Relaxed point defects in BiYCs2S4 (P2/c)

Each is one defect in a periodic cell, named by the atoms that it adds and removes. Nearby atoms may have rearranged, and its site needn't be the most stable one. Unless it was free, the lattice is the bulk crystal's, which may come from another functional.

S in place of one Cs atom (Bi6Cs11S25Y6, charge +3), loosely relaxed in r2SCAN+rVV10:
48
Lattice="2.0436 8.2485 -6.8167 8.3626 -8.2485 0.0097 -6.319 -8.2485 -6.8264" pbc="T T T"
Bi 3.474 -7.203 -11.931
Cs -0.636 -5.134 -11.93
Cs -0.667 -0.952 -11.898
S -3.793 -5.136 -10.403
S 4.706 -5.127 -10.449
S -3.72 -1.086 -10.396
S 1.322 1.467 -10.264
S 1.398 -7.136 -10.069
S 1.475 -3.196 -10.064
Y 2.725 -5.209 -8.778
Y 2.482 -13.399 -8.569
Bi 2.534 -9.44 -8.58
Cs -1.744 -3.144 -8.551
Cs 6.736 -3.108 -8.593
Cs -1.657 1.061 -8.578
Cs -1.693 -7.161 -8.499
Bi 2.502 -1.253 -8.418
Y 2.724 3.111 -8.325
S -4.748 -7.229 -7.056
S 3.575 -11.431 -6.992
S 3.622 -7.129 -6.985
S 3.577 -3.173 -7.006
S 3.635 1.014 -6.973
S 3.613 5.182 -6.918
S 0.484 3.165 -6.768
S 0.425 -13.375 -6.711
S 0.422 -1.19 -6.684
S 8.733 -1.063 -6.662
S 0.396 -9.304 -6.616
S 0.047 -5.065 -6.277
Y 1.513 -11.375 -5.206
Cs 5.683 -9.385 -5.218
Bi 1.738 -7.389 -5.148
Cs 5.728 -5.167 -5.102
Cs 5.716 -1.019 -5.099
Bi 1.496 1.117 -5.111
Y 1.502 5.166 -5.128
Y 1.685 -2.977 -5.044
S -1.189 -5.145 -4.633
S 2.654 -9.341 -3.623
S 2.634 -1.01 -3.557
S 2.559 -5.067 -3.542
S -0.662 -3.465 -3.485
S 7.685 -7.189 -3.259
S 7.762 -3.137 -3.306
Cs 4.656 -7.195 -1.716
Cs 4.682 -3.044 -1.682
Bi 0.471 -0.865 -1.608

S in place of one Cs atom (Bi6Cs11S25Y6, charge -1), loosely relaxed in r2SCAN+rVV10:
48
Lattice="2.0436 8.2485 -6.8167 8.3626 -8.2485 0.0097 -6.319 -8.2485 -6.8264" pbc="T T T"
Cs -0.607 -1.009 -11.89
Bi 3.511 -7.112 -11.839
Cs -0.638 -5.057 -11.844
S 4.527 -5.087 -10.355
S -3.7 -1.08 -10.379
S -3.766 -5.06 -10.346
S 1.554 1.086 -10.058
S 1.368 -7.088 -10.038
S 1.461 -3.078 -10.024
Cs -1.551 1.107 -8.801
Cs 6.818 -3.255 -8.741
Y 2.503 -13.296 -8.538
Bi 2.539 -9.279 -8.482
Cs -1.661 -7.175 -8.485
Y 2.539 -5.14 -8.489
Bi 2.6 -1.037 -8.524
Y 2.62 3.068 -8.511
Cs -1.73 -3.281 -8.213
S 3.739 -7.198 -7.05
S 3.511 -11.308 -6.956
S 3.718 -3.149 -6.937
S 3.724 1.121 -6.93
S 3.647 5.095 -6.922
S -4.64 -6.912 -6.828
S 0.409 -13.312 -6.684
S 0.445 -1.059 -6.662
S 8.795 -1.116 -6.72
S 0.5 3.135 -6.718
S 0.4 -9.264 -6.6
S 0.551 -5.1 -6.609
S -3.084 -6.054 -5.742
Cs 5.762 -5.25 -5.16
Y 1.491 -11.307 -5.086
Cs 5.736 -9.385 -5.13
Bi 1.565 -7.157 -5.092
Y 1.629 -3.078 -5.138
Cs 5.759 -1.013 -5.142
Bi 1.55 1.074 -5.102
Y 1.521 5.179 -5.125
S 2.707 -9.355 -3.553
S 2.716 -1.057 -3.594
S 2.673 -5.064 -3.503
S -0.458 -3.094 -3.261
S 7.767 -3.14 -3.325
S 7.787 -7.183 -3.179
Cs 4.72 -7.217 -1.688
Cs 4.71 -3.006 -1.681
Bi 0.534 -1.18 -1.737

S in place of one Cs atom (Bi6Cs11S25Y6, charge -3), relaxed in r2SCAN+rVV10:
48
Lattice="2.0436 8.2485 -6.8167 8.3626 -8.2485 0.0097 -6.319 -8.2485 -6.8264" pbc="T T T"
Bi 3.562 -7.114 -11.944
Cs -0.682 -5.083 -11.914
Cs -0.698 -0.779 -11.92
S -3.75 -5.063 -10.356
S 4.513 -5.102 -10.367
S -3.735 -1.081 -10.399
S 1.284 -7.137 -10.06
S 1.457 -3.118 -10.063
S 1.568 0.626 -9.968
Y 2.053 3.093 -8.895
Cs 6.779 -3.174 -8.689
Bi 2.451 -9.332 -8.555
Cs -1.593 1.034 -8.633
Y 2.501 -13.377 -8.542
Y 2.526 -5.191 -8.502
Bi 2.736 -1.128 -8.504
Cs -1.689 -3.142 -8.364
Cs -1.71 -7.049 -8.325
S 3.493 -11.342 -7.009
S 3.627 -7.273 -7.025
S 3.633 1.178 -7.029
S 3.567 5.06 -6.963
S -4.706 -6.852 -6.818
S 3.747 -3.417 -6.788
S 0.368 -13.337 -6.726
S 0.303 -9.358 -6.671
S 0.497 -5.071 -6.687
S 0.535 -1.1 -6.696
S 8.831 -1.078 -6.738
S 0.394 3.122 -6.646
Cs 5.757 -1.055 -5.257
Cs 5.764 -9.555 -5.179
Bi 1.6 1.067 -5.172
Y 1.517 5.162 -5.179
Y 1.476 -11.357 -5.115
Bi 1.478 -7.205 -5.13
Cs 5.699 -5.398 -5.08
Y 1.618 -3.093 -5.116
S -2.038 -5.199 -3.836
S 2.742 -9.359 -3.692
S 2.847 -1.007 -3.613
S 2.469 -5.169 -3.507
S 7.721 -3.173 -3.362
S 7.766 -7.195 -3.208
S -0.349 -2.724 -3.239
Cs 4.66 -7.258 -1.73
Cs 4.603 -3.132 -1.731
Bi 0.684 -0.977 -1.658

S in place of one Cs atom (Bi6Cs11S25Y6, charge +2, atomic moments summing to 0.6 μB), relaxed in r2SCAN+rVV10:
48
Lattice="2.0436 8.2485 -6.8167 8.3626 -8.2485 0.0097 -6.319 -8.2485 -6.8264" pbc="T T T"
Bi 3.307 -7.374 -11.901
Cs -0.614 -5.09 -11.91
Cs -0.546 -1.009 -11.856
S 4.966 -5.128 -10.739
S -3.694 -1.034 -10.432
S -3.727 -5.077 -10.316
S 1.413 -7.106 -10.068
S 1.649 -3.222 -10.082
S 1.519 1.064 -10.042
Y 2.484 -13.263 -8.611
Cs 6.783 -3.133 -8.561
Cs -1.52 1.053 -8.565
Bi 2.573 -9.306 -8.483
Bi 2.622 -1.048 -8.509
Y 2.611 3.046 -8.475
Cs -1.645 -7.097 -8.401
Cs -1.626 -3.09 -8.437
Y 2.418 -5.141 -8.309
S 3.599 -11.329 -7.004
S 3.707 -7.171 -7.043
S 3.718 1.069 -6.951
S 3.681 -3.204 -6.918
S 3.648 5.102 -6.919
S 0.489 -13.369 -6.666
S 0.401 -9.256 -6.674
S -4.643 -6.868 -6.698
S 0.499 3.137 -6.68
S 0.436 -5.089 -6.588
S 0.494 -1.062 -6.639
S 8.741 -1.084 -6.609
Y 1.503 -11.205 -5.229
Cs 5.76 -9.374 -5.13
S -3.912 -5.823 -5.095
Cs 5.747 -5.257 -5.1
Y 1.599 -3.067 -5.096
Cs 5.671 -1.038 -5.075
Bi 1.55 1.088 -5.1
Y 1.561 5.12 -5.106
Bi 1.569 -7.161 -5.03
S 2.703 -9.336 -3.607
S 2.62 -5.095 -3.512
S 2.681 -1.072 -3.517
S 7.785 -3.11 -3.322
S 7.823 -7.193 -3.174
S -0.494 -3.092 -3.226
Bi 0.555 -1.212 -1.798
Cs 4.713 -7.215 -1.716
Cs 4.701 -3.096 -1.685

S in place of one Cs atom (Bi6Cs11S25Y6, charge -2, atomic moments summing to 0.7 μB), loosely relaxed in r2SCAN+rVV10:
48
Lattice="2.0436 8.2485 -6.8167 8.3626 -8.2485 0.0097 -6.319 -8.2485 -6.8264" pbc="T T T"
Bi 3.548 -7.13 -11.931
Cs -0.682 -5.115 -11.924
Cs -0.69 -0.908 -11.941
S -3.755 -5.085 -10.357
S 4.55 -5.112 -10.38
S -3.716 -1.093 -10.402
S 1.31 -7.147 -10.064
S 1.441 -3.134 -10.082
S 1.504 0.718 -10.014
Y 2.255 3.098 -8.753
Cs 6.781 -3.215 -8.696
Cs -1.603 1.062 -8.653
Bi 2.481 -9.337 -8.554
Y 2.506 -13.381 -8.532
Y 2.531 -5.188 -8.527
Bi 2.634 -1.141 -8.505
Cs -1.7 -7.086 -8.362
Cs -1.699 -3.163 -8.372
S 3.516 -11.358 -6.984
S 3.652 -7.237 -7.018
S 3.621 1.145 -7.022
S 3.563 5.064 -6.969
S -4.706 -6.944 -6.853
S 3.711 -3.309 -6.86
S 0.382 -13.346 -6.719
S 0.335 -9.347 -6.668
S 0.506 -5.088 -6.711
S 0.47 -1.097 -6.69
S 8.785 -1.09 -6.715
S 0.4 3.127 -6.658
Cs 5.727 -9.438 -5.179
Bi 1.503 -7.2 -5.151
Cs 5.724 -1.043 -5.206
Y 1.508 5.149 -5.161
Y 1.482 -11.355 -5.116
Cs 5.697 -5.296 -5.099
Y 1.575 -3.095 -5.122
Bi 1.564 1.074 -5.148
S -1.705 -5.202 -3.807
S 2.701 -9.365 -3.647
S 2.766 -1.023 -3.606
S 2.517 -5.141 -3.529
S 7.737 -3.158 -3.333
S -0.438 -2.786 -3.255
S 7.734 -7.178 -3.215
Cs 4.643 -7.244 -1.727
Cs 4.617 -3.108 -1.727
Bi 0.593 -0.968 -1.653

S in place of one Cs atom (Bi6Cs11S25Y6, charge -4, atomic moments summing to 0.7 μB), loosely relaxed in r2SCAN+rVV10:
48
Lattice="2.0436 8.2485 -6.8167 8.3626 -8.2485 0.0097 -6.319 -8.2485 -6.8264" pbc="T T T"
Bi 3.548 -7.118 -11.959
Cs -0.653 -0.778 -11.953
Cs -0.681 -5.091 -11.893
S -3.733 -1.076 -10.466
S 4.517 -5.133 -10.395
S -3.725 -5.031 -10.319
S 1.473 -3.117 -10.119
S 1.254 -7.111 -10.024
S 1.609 0.579 -9.941
Y 2.055 3.087 -8.93
Cs -1.596 1.035 -8.71
Y 2.499 -13.374 -8.556
Cs 6.805 -3.299 -8.637
Bi 2.446 -9.293 -8.549
Y 2.535 -5.162 -8.506
Bi 2.784 -1.188 -8.482
Cs -1.689 -2.976 -8.446
Cs -1.657 -6.93 -8.159
S 3.642 -7.281 -7.142
S 3.507 -11.335 -7.029
S 3.661 1.132 -7.011
S 3.581 5.06 -6.937
S -4.725 -6.868 -6.805
S 0.507 -4.759 -6.842
S 8.811 -1.113 -6.76
S 0.36 -13.336 -6.743
S 0.325 -9.406 -6.702
S 3.818 -3.43 -6.734
S 0.403 3.086 -6.665
S 0.484 -1.024 -6.624
Cs 5.775 -1.051 -5.219
Bi 1.61 1.054 -5.153
Y 1.509 5.139 -5.179
Y 1.5 -11.361 -5.11
Cs 5.705 -9.615 -5.132
Bi 1.319 -7.152 -5.131
Cs 5.641 -5.524 -5.078
Y 1.618 -3.032 -5.129
S -2.001 -5.227 -3.881
S 2.864 -0.977 -3.571
S 2.771 -9.562 -3.51
S 2.398 -5.11 -3.514
S 7.705 -3.233 -3.403
S 7.773 -7.205 -3.186
S -0.375 -2.716 -3.233
Cs 4.61 -3.132 -1.757
Cs 4.619 -7.271 -1.743
Bi 0.671 -0.991 -1.631

S in place of one Y atom (Bi6Cs12S25Y5, charge +1), loosely relaxed in r2SCAN+rVV10:
48
Lattice="2.0436 8.2485 -6.8167 8.3626 -8.2485 0.0097 -6.319 -8.2485 -6.8264" pbc="T T T"
Cs -0.685 -5.227 -11.962
Cs -0.694 -0.966 -11.936
Bi 3.586 -7.181 -11.75
S 1.692 -3.193 -10.522
S -3.692 -5.11 -10.409
S -3.724 -1.064 -10.406
S 4.652 -5.299 -10.259
S 1.392 1.128 -10.06
S 1.367 -7.17 -10.041
Cs -1.477 -3.058 -8.707
Y 2.71 -13.352 -8.561
Cs 6.661 -3.096 -8.649
Bi 2.665 -9.45 -8.511
Cs -1.657 -7.237 -8.473
Y 2.605 -5.271 -8.496
Bi 2.668 -0.902 -8.517
Cs -1.628 1 -8.467
Y 2.478 3.145 -8.546
S 3.853 -11.361 -7.126
S 3.595 -3.125 -7.009
S 3.633 1.07 -7.006
S 3.651 -7.216 -6.925
S -4.731 -7.137 -6.949
S 3.622 5.101 -6.935
S 0.45 -5.05 -6.776
S 8.739 -1.129 -6.701
S 0.427 3.15 -6.721
S 0.365 -1.056 -6.637
S 0.505 -13.027 -6.541
S 0.431 -9.729 -6.418
S 1.02 -11.402 -5.297
Y 1.492 -3.058 -5.193
Y 1.475 5.131 -5.191
Cs -2.699 -5.077 -5.106
Cs 5.711 -5.146 -5.146
Cs 5.717 -1.079 -5.15
Bi 1.453 1.022 -5.095
Cs 5.674 -9.273 -5.046
Bi 1.6 -7.13 -4.975
S 2.574 -5.107 -3.562
S 2.645 -1.051 -3.617
S 2.708 -9.05 -3.417
S 7.818 -3.173 -3.261
S -0.544 -3.11 -3.294
S 7.735 -7.109 -3.168
Cs 4.613 -3.052 -1.814
Bi 0.463 -1.042 -1.68
Cs 4.752 -7.053 -1.578

S in place of one Y atom (Bi6Cs12S25Y5, charge -1), loosely relaxed in r2SCAN+rVV10:
48
Lattice="2.0436 8.2485 -6.8167 8.3626 -8.2485 0.0097 -6.319 -8.2485 -6.8264" pbc="T T T"
Cs -0.496 -1.042 -11.99
Cs -0.469 -4.994 -11.932
Bi 3.663 -7.125 -11.733
S -3.638 -5.067 -10.453
S -3.593 -1.029 -10.525
S 4.686 -5.33 -10.164
S 1.42 -7.134 -10.06
S 1.388 1.062 -9.999
S 1.407 -3.112 -9.79
Y 2.731 -13.335 -8.609
Cs -1.626 -7.145 -8.562
Cs 6.655 -3.108 -8.603
Bi 2.728 -9.417 -8.525
Y 2.534 -5.157 -8.469
Cs -1.587 -3.057 -8.519
Bi 2.595 -1.123 -8.519
Y 2.514 3.078 -8.497
Cs -1.612 0.924 -8.422
S 3.768 -11.358 -7.093
S 0.478 -13.11 -6.96
S -4.663 -7.126 -6.983
S 3.646 5.115 -6.976
S 0.396 -9.534 -6.939
S 3.646 -7.226 -6.877
S 3.655 -3.173 -6.856
S 3.693 1.173 -6.89
S 8.76 -1.112 -6.705
S 0.434 3.156 -6.72
S 0.435 -5.124 -6.629
S 0.392 -1.076 -6.562
S 0.41 -11.327 -5.835
Y 1.536 5.163 -5.211
Cs 5.743 -5.188 -5.094
Cs -2.737 -5.083 -5.072
Y 1.484 -3.096 -5.125
Cs 5.743 -1.01 -5.118
Bi 1.567 1.046 -5.14
Cs 5.648 -9.311 -5.01
Bi 1.603 -7.231 -4.951
S 2.568 -5.18 -3.552
S 2.661 -1.044 -3.609
S 2.689 -9.16 -3.419
S -0.543 -3.14 -3.252
S 7.873 -3.128 -3.333
S 7.74 -7.117 -3.166
Cs 4.575 -3.103 -1.894
Bi 0.472 -1.012 -1.683
Cs 4.695 -7.147 -1.58

S in place of one Y atom (Bi6Cs12S25Y5, charge -3), loosely relaxed in r2SCAN+rVV10:
48
Lattice="2.0436 8.2485 -6.8167 8.3626 -8.2485 0.0097 -6.319 -8.2485 -6.8264" pbc="T T T"
Cs -0.478 -1.032 -11.984
Bi 3.653 -7.11 -11.926
Cs -0.579 -5.042 -11.888
S 2.201 -3.573 -11.168
S -3.737 -5.099 -10.405
S -3.574 -1.194 -10.447
S 1.461 -7.144 -10.171
S 4.894 -5.485 -10.208
S 1.454 1.144 -10.064
S 1.074 -2.836 -9.588
Y 2.588 -5.032 -8.814
Cs -1.569 -7.078 -8.668
Cs 6.707 -3.155 -8.678
Y 2.616 3.143 -8.575
Y 2.557 -13.377 -8.49
Bi 2.583 -9.36 -8.477
Bi 2.741 -0.886 -8.518
Cs -1.532 0.804 -8.452
Cs -1.833 -3.155 -8.341
S -4.577 -7.174 -7.063
S 3.571 -11.373 -6.99
S 3.688 -7.178 -7.028
S 3.71 -3.123 -7.01
S 3.654 5.139 -6.973
S 0.491 -13.632 -6.852
S 3.769 1.212 -6.934
S 0.395 -9.052 -6.841
S 8.788 -1.174 -6.752
S 0.555 -5.092 -6.73
S 0.493 3.12 -6.747
S 0.432 -1.11 -6.561
Bi 1.572 -7.247 -5.229
Cs 5.721 -5.183 -5.174
Cs -2.673 -5.118 -5.167
Y 1.619 -3.118 -5.154
Cs 5.792 -1.038 -5.162
Cs 5.605 -9.328 -5.084
Bi 1.54 1.037 -5.108
Y 1.548 5.154 -5.142
S 2.758 -1.083 -3.593
S 2.671 -9.21 -3.476
S 2.688 -5.02 -3.507
S 7.768 -7.192 -3.309
S 7.791 -3.176 -3.332
S -0.508 -3.131 -3.331
Cs 4.722 -7.206 -1.738
Bi 0.528 -1.051 -1.719
Cs 4.844 -3.104 -1.516

S in place of one Y atom (Bi6Cs12S25Y5, charge -5), loosely relaxed in r2SCAN+rVV10:
48
Lattice="2.0436 8.2485 -6.8167 8.3626 -8.2485 0.0097 -6.319 -8.2485 -6.8264" pbc="T T T"
Cs -0.394 -4.843 -12.007
Cs -0.615 -1.03 -11.957
Bi 3.54 -7.048 -11.838
S -3.699 -1.137 -10.488
S 1.367 -7.007 -10.214
S 4.741 -5.389 -10.164
S 1.664 -3.061 -10.029
S 1.363 0.924 -9.915
S 4.868 -0.777 -9.64
Cs -1.742 -6.73 -8.835
Cs -1.367 -2.958 -8.799
Y 2.569 -13.477 -8.555
Cs 6.654 -3.252 -8.575
Y 2.522 -5.157 -8.548
Y 2.554 3.017 -8.524
Bi 2.592 -1.153 -8.425
Cs -1.707 0.816 -8.395
Bi 2.485 -9.672 -8.044
S 4.221 -11.795 -7.414
S -0.09 -8.802 -7.144
S -4.659 -7.284 -7.098
S 3.556 5.104 -6.955
S 3.596 -7.235 -6.947
S 3.659 -3.249 -6.807
S 3.693 1.218 -6.78
S 0.606 -13.339 -6.737
S 0.451 -5.034 -6.736
S 8.659 -1.137 -6.728
S 0.369 3.101 -6.737
S 0.274 -1.189 -6.492
S 2.291 -10.27 -5.56
Bi 1.524 -7.852 -5.154
Bi 1.482 1.045 -5.158
Cs -2.635 -5.332 -5.129
Y 1.48 -3.221 -5.072
Cs 5.702 -1.031 -5.08
Y 1.44 5.215 -5.131
Cs 5.502 -9.472 -4.972
Cs 5.61 -5.321 -5.042
S 2.486 3.155 -3.768
S 2.64 -1.069 -3.561
S 2.58 -5.062 -3.414
S 7.661 -7.256 -3.254
S -0.625 -3.265 -3.267
S 7.717 -3.257 -3.292
Cs 4.705 -3.068 -1.684
Bi 0.449 -1.084 -1.702
Cs 4.764 -6.948 -1.489

S in place of one Y atom (Bi6Cs12S25Y5, charge -2, atomic moments summing to 0.6 μB), loosely relaxed in r2SCAN+rVV10:
48
Lattice="2.0436 8.2485 -6.8167 8.3626 -8.2485 0.0097 -6.319 -8.2485 -6.8264" pbc="T T T"
Cs -0.491 -1.055 -11.961
Cs -0.456 -4.957 -11.941
Bi 3.653 -7.095 -11.783
S -3.603 -1.101 -10.453
S -3.698 -5.083 -10.428
S 4.715 -5.323 -10.167
S 1.438 -7.109 -10.088
S 1.406 1.079 -10.013
S 1.403 -3.111 -9.816
Cs -1.628 -7.075 -8.62
Cs 6.667 -3.109 -8.603
Bi 2.595 -1.128 -8.551
Y 2.645 -13.357 -8.539
Bi 2.683 -9.385 -8.488
Y 2.557 -5.139 -8.503
Cs -1.595 -3.094 -8.515
Y 2.547 3.088 -8.492
Cs -1.601 0.906 -8.437
S 3.761 -11.368 -7.092
S -4.63 -7.154 -6.998
S 3.64 5.126 -6.959
S 3.68 -7.21 -6.896
S 3.67 -3.16 -6.867
S 3.705 1.175 -6.89
S 0.479 -13.46 -6.81
S 0.369 -9.154 -6.844
S 8.758 -1.118 -6.686
S 0.434 3.153 -6.716
S 0.465 -5.117 -6.632
S 0.385 -1.096 -6.558
S 0.37 -11.29 -6.064
Y 1.54 5.164 -5.168
Cs 5.733 -5.188 -5.085
Cs -2.727 -5.098 -5.094
Y 1.508 -3.102 -5.105
Cs 5.746 -0.989 -5.114
Bi 1.554 1.047 -5.131
Cs 5.636 -9.335 -5.031
Bi 1.586 -7.246 -5.009
S 2.672 -1.05 -3.588
S 2.664 -9.207 -3.454
S 2.59 -5.113 -3.51
S -0.549 -3.145 -3.253
S 7.837 -3.139 -3.301
S 7.74 -7.156 -3.207
Cs 4.669 -3.082 -1.826
Bi 0.475 -1.025 -1.674
Cs 4.672 -7.189 -1.644

S in place of one Y atom (Bi6Cs12S25Y5, charge -4, atomic moments summing to 0.6 μB), loosely relaxed in r2SCAN+rVV10:
48
Lattice="2.0436 8.2485 -6.8167 8.3626 -8.2485 0.0097 -6.319 -8.2485 -6.8264" pbc="T T T"
Cs -0.405 -4.909 -11.977
Cs -0.618 -1.058 -11.89
Bi 3.568 -7.042 -11.84
S -3.816 -5.087 -10.531
S -3.713 -1.157 -10.41
S 1.42 -7.047 -10.169
S 4.764 -5.361 -10.169
S 1.595 -3.1 -9.976
S 1.4 0.962 -9.954
Cs -1.734 -6.793 -8.86
Cs -1.434 -3.049 -8.714
Cs 6.685 -3.217 -8.562
Y 2.576 -13.462 -8.513
Y 2.566 -5.161 -8.543
Bi 2.619 -1.168 -8.475
Y 2.57 3.028 -8.506
Cs -1.658 0.826 -8.413
Bi 2.533 -9.58 -8.21
S 4.081 -11.64 -7.279
S -0.156 -8.785 -7.142
S -4.627 -7.256 -7.071
S 3.649 -7.252 -6.925
S 3.59 5.097 -6.937
S 3.682 -3.225 -6.827
S 3.713 1.184 -6.811
S 0.571 -13.411 -6.737
S 0.498 -5.091 -6.69
S 8.7 -1.144 -6.702
S 0.4 3.094 -6.725
S 0.324 -1.183 -6.524
S 1.671 -10.192 -5.762
Bi 1.52 -7.612 -5.128
Cs -2.624 -5.296 -5.141
Y 1.508 -3.198 -5.072
Cs 5.728 -1.033 -5.058
Bi 1.508 1.025 -5.142
Y 1.47 5.191 -5.125
Cs 5.508 -9.476 -5.008
Cs 5.663 -5.283 -5.042
S 2.667 -1.094 -3.553
S 2.58 -5.124 -3.463
S -0.59 -3.241 -3.26
S 7.75 -3.229 -3.265
S 7.692 -7.253 -3.246
S 2.813 -9.093 -3.051
Cs 4.714 -3.138 -1.658
Bi 0.466 -1.082 -1.689
Cs 4.751 -7.047 -1.525

S in place of one Bi atom (Bi5Cs12S25Y6, charge +1), relaxed in r2SCAN+rVV10:
48
Lattice="2.0436 8.2485 -6.8167 8.3626 -8.2485 0.0097 -6.319 -8.2485 -6.8264" pbc="T T T"
Cs -0.713 -5.093 -11.946
Cs -0.704 -1.021 -11.898
S 3.334 -6.609 -11.723
S 4.505 -5.283 -10.564
S 1.723 -6.999 -10.43
S -3.71 -5.12 -10.383
S -3.67 -1.163 -10.307
S 1.509 -3.159 -10.09
S 1.433 1.056 -10.056
Y 2.664 -13.512 -8.578
Bi 2.696 -9.463 -8.58
Cs -1.599 -7.248 -8.647
Cs 6.808 -3.155 -8.56
Cs -1.621 -3.129 -8.501
Bi 2.536 -1.019 -8.501
Cs -1.627 1.015 -8.536
Y 2.526 3.107 -8.532
Y 2.532 -5.078 -8.406
S -4.632 -7.161 -7.045
S 3.657 -7.16 -7.03
S 3.661 -3.162 -6.958
S 3.671 1.08 -6.978
S 3.568 -11.388 -6.941
S 3.599 5.105 -6.932
S 0.465 -5.142 -6.721
S 0.431 -1.095 -6.677
S 8.751 -1.095 -6.675
S 0.458 3.126 -6.694
S 0.323 -9.342 -6.646
S 0.542 -13.557 -6.407
Y 1.472 -11.135 -5.105
Cs 5.751 -9.28 -5.124
Bi 1.541 -7.184 -5.129
Cs -2.617 -5.203 -5.148
Cs 5.721 -5.185 -5.104
Y 1.54 -3.074 -5.064
Cs 5.752 -1.06 -5.138
Bi 1.541 1.045 -5.113
Y 1.503 5.203 -5.136
S 2.699 -9.336 -3.571
S 2.699 -1.096 -3.609
S 2.59 -5.136 -3.546
S -0.551 -3.175 -3.326
S 7.725 -7.165 -3.214
S 7.796 -3.218 -3.221
Cs 4.691 -7.22 -1.681
Cs 4.632 -3.125 -1.705
Bi 0.461 -0.989 -1.572

Cs in place of one S atom (Bi6Cs13S23Y6, charge +1), loosely relaxed in r2SCAN+rVV10:
48
Lattice="2.0436 8.2485 -6.8167 8.3626 -8.2485 0.0097 -6.319 -8.2485 -6.8264" pbc="T T T"
Bi 3.565 -7.181 -11.976
Cs -0.727 -1.103 -11.974
Cs -0.572 -5.175 -11.949
S -3.699 -5.064 -10.359
S -3.661 -1.07 -10.425
S 4.598 -5.162 -10.309
S 1.49 -2.966 -10.266
S 1.484 -7.15 -9.992
S 1.171 1.006 -9.662
Y 2.393 -4.845 -8.782
Bi 2.53 -9.514 -8.713
Cs -1.658 -7.19 -8.602
Cs -1.591 -2.999 -8.597
Y 2.666 3.04 -8.561
Y 2.631 -13.478 -8.503
Cs 6.803 -3.176 -8.511
Bi 2.717 -1.002 -8.532
Cs -1.74 1.003 -8.291
S 3.706 -11.359 -6.997
S -4.681 -7.197 -6.994
S 3.713 -3.315 -6.975
S 3.776 1.056 -6.973
S 3.648 5.076 -6.97
S 0.497 -4.947 -6.868
S 0.439 -9.497 -6.819
S 0.532 -13.347 -6.716
S 8.788 -1.115 -6.653
S 0.523 3.115 -6.675
S 0.532 -1.104 -6.631
Cs 3.262 -7.229 -6.024
Bi 0.088 -7.203 -5.36
Y 1.614 5.126 -5.188
Y 1.634 -11.306 -5.145
Y 1.65 -3.159 -5.089
Cs 5.728 -1.033 -5.109
Bi 1.586 1.023 -5.133
Cs 5.992 -9.517 -4.99
Cs -2.784 -5.111 -5.038
Cs 5.918 -4.982 -4.991
S 2.793 -9.443 -3.557
S 2.7 -1.099 -3.563
S 2.686 -5.087 -3.523
S 7.788 -7.174 -3.271
S -0.465 -3.232 -3.287
S 7.848 -3.133 -3.279
Cs 4.733 -7.233 -1.72
Cs 4.655 -3.145 -1.678
Bi 0.546 -1.115 -1.73

Cs in place of one S atom (Bi6Cs13S23Y6, charge +3), loosely relaxed in r2SCAN+rVV10:
48
Lattice="2.0436 8.2485 -6.8167 8.3626 -8.2485 0.0097 -6.319 -8.2485 -6.8264" pbc="T T T"
Cs -0.598 -5.178 -11.952
Cs -0.682 -0.964 -11.996
Bi 3.562 -7.163 -11.92
S -3.729 -5.11 -10.363
S 1.424 -2.872 -10.276
S -3.695 -1.086 -10.328
S 4.581 -5.071 -10.234
S 1.486 -7.113 -9.992
S 1.33 1.106 -9.928
Bi 2.384 -9.647 -8.758
Y 2.279 -4.77 -8.841
Cs -1.626 -3.136 -8.565
Cs -1.472 1.03 -8.553
Y 2.59 -13.505 -8.491
Cs -1.62 -7.219 -8.543
Cs 6.775 -3.023 -8.527
Bi 2.621 -1.052 -8.363
Y 2.596 3.152 -8.45
S 3.647 -11.33 -7.007
S -4.685 -7.18 -6.99
S 3.638 -3.241 -6.993
S 3.692 1.08 -6.963
Cs 3.615 -7.182 -6.929
S 3.66 5.117 -6.933
S 0.519 -13.332 -6.677
S 0.432 -9.322 -6.688
S 0.557 -5.154 -6.729
S 0.475 -1.121 -6.685
S 0.478 3.148 -6.69
S 8.809 -1.063 -6.599
Y 1.58 -11.28 -5.178
Cs -2.676 -5.12 -5.164
Y 1.605 5.155 -5.162
Y 1.558 -3.137 -5.107
Cs 5.715 -1.002 -5.104
Bi 1.574 1.073 -5.061
Cs 5.94 -9.436 -5.006
Cs 5.848 -5.057 -5.011
Bi 1.165 -7.238 -4.78
S 2.718 -9.231 -3.654
S 2.601 -5.215 -3.574
S 2.67 -1.105 -3.584
S -0.5 -3.196 -3.277
S 7.774 -3.248 -3.344
S 7.754 -7.183 -3.239
Cs 4.662 -3.11 -1.661
Bi 0.535 -1.065 -1.704
Cs 4.733 -7.203 -1.648

Cs in place of one S atom (Bi6Cs13S23Y6, charge -1), loosely relaxed in r2SCAN+rVV10:
48
Lattice="2.0436 8.2485 -6.8167 8.3626 -8.2485 0.0097 -6.319 -8.2485 -6.8264" pbc="T T T"
Bi 3.599 -7.147 -12.08
Cs -0.584 -5.048 -12.084
Cs -0.705 -1.096 -11.98
S -3.677 -0.979 -10.519
S 4.623 -5.167 -10.4
S -3.619 -5.073 -10.387
S 1.311 -6.983 -10.28
S 1.525 -3.05 -10.237
S 1.099 0.942 -9.574
Y 2.44 -5.036 -8.759
Bi 2.578 -8.802 -8.713
Y 2.617 -13.298 -8.602
Cs -1.642 -7.157 -8.598
Cs -1.624 -2.932 -8.649
Cs 6.834 -3.29 -8.479
Bi 2.673 -1.109 -8.499
Y 2.685 3 -8.53
Cs -1.902 0.962 -8.269
S -4.684 -7.165 -7.053
S 3.678 -11.262 -7.026
S 3.722 -3.369 -6.966
S 3.806 1.003 -6.969
S 3.628 5.089 -6.969
S 0.472 -4.866 -6.916
S 0.537 -13.275 -6.772
S 0.519 -9.272 -6.681
S 8.795 -1.128 -6.733
S 0.576 3.082 -6.71
S 0.515 -1.121 -6.586
Cs 3.35 -7.27 -5.551
Bi 0.02 -7.07 -5.272
Y 1.663 -11.278 -5.176
Cs 5.981 -5.146 -5.154
Cs -2.832 -5.062 -5.105
Y 1.684 -3.173 -5.084
Cs 5.8 -1.12 -5.097
Bi 1.608 1.031 -5.127
Y 1.537 5.132 -5.129
Cs 6.015 -9.572 -4.982
S 2.73 -1.084 -3.584
S 7.818 -3.379 -3.467
S 2.808 -9.572 -3.388
S 2.776 -4.921 -3.362
S 7.812 -7.219 -3.277
S -0.444 -3.29 -3.292
Cs 4.768 -7.203 -1.704
Cs 4.85 -2.933 -1.703
Bi 0.561 -1.12 -1.745
